Relaxed crystal structures

CuPtSbS2 (Cmc21), relaxed in r2SCAN:
{"group": "Cmc2_1", "cell": {"a": 3.896, "b": 16.111, "c": 6.097}, "sites": [["Cu", "4a", 0, 0.0513, 0], ["Pt", "4a", 0, 0.3305, 0.0117], ["Sb", "4a", 0, 0.2674, 0.4017], ["S", "4a", 0, 0.0792, 0.6328], ["S", "4a", 0, 0.3903, 0.6424]]}

CuPt6S14 (P-1), relaxed in r2SCAN:
{"group": "P-1", "cell": {"a": 5.517, "b": 9.351, "c": 9.359, "alpha": 119.9, "beta": 90.62, "gamma": 90.29}, "sites": [["Cu", "1a", 0, 0, 0], ["Pt", "2i", 0.0025, 0.2846, 0.8576], ["Pt", "2i", 0.0025, 0.5731, 0.7151], ["Pt", "2i", 0.0017, 0.8567, 0.5722], ["S", "2i", 0.2137, 0.9568, 0.1891], ["S", "2i", 0.2162, 0.2341, 0.051], ["S", "2i", 0.2221, 0.6681, 0.3337], ["S", "2i", 0.223, 0.3824, 0.4782], ["S", "2i", 0.2251, 0.5266, 0.9083], ["S", "2i", 0.227, 0.0965, 0.621], ["S", "2i", 0.2352, 0.8048, 0.7554]]}

CuS (R-3m), relaxed in r2SCAN:
{"group": "R-3m", "cell": {"a": 3.709, "c": 51.265}, "sites": [["Cu", "6c", 0, 0, 0.3687], ["Cu", "6c", 0, 0, 0.7581], ["Cu", "6c", 0, 0, 0.1497], ["S", "6c", 0, 0, 0.0204], ["S", "6c", 0, 0, 0.4122], ["S", "6c", 0, 0, 0.8033]]}

CuS (P-3m1), relaxed in r2SCAN:
{"group": "P-3m1", "cell": {"a": 3.81, "c": 5.569}, "sites": [["Cu", "2d", "1/3", "2/3", 0.8278], ["S", "2d", "1/3", "2/3", 0.2497]]}

CuS (P63mc), relaxed in r2SCAN:
{"group": "P6_3mc", "cell": {"a": 3.586, "c": 6.185}, "sites": [["Cu", "2b", "1/3", "2/3", 0], ["S", "2b", "1/3", "2/3", 0.3607]]}

CuPt2S4 (Fd-3m), relaxed in r2SCAN:
{"group": "Fd-3m", "origin": 2, "cell": {"a": 9.963}, "sites": [["Cu", "8a", 0.125, 0.125, 0.125], ["Pt", "16d", 0.5, 0.5, 0.5], ["S", "32e", 0.2582, 0.2582, 0.2582]]}
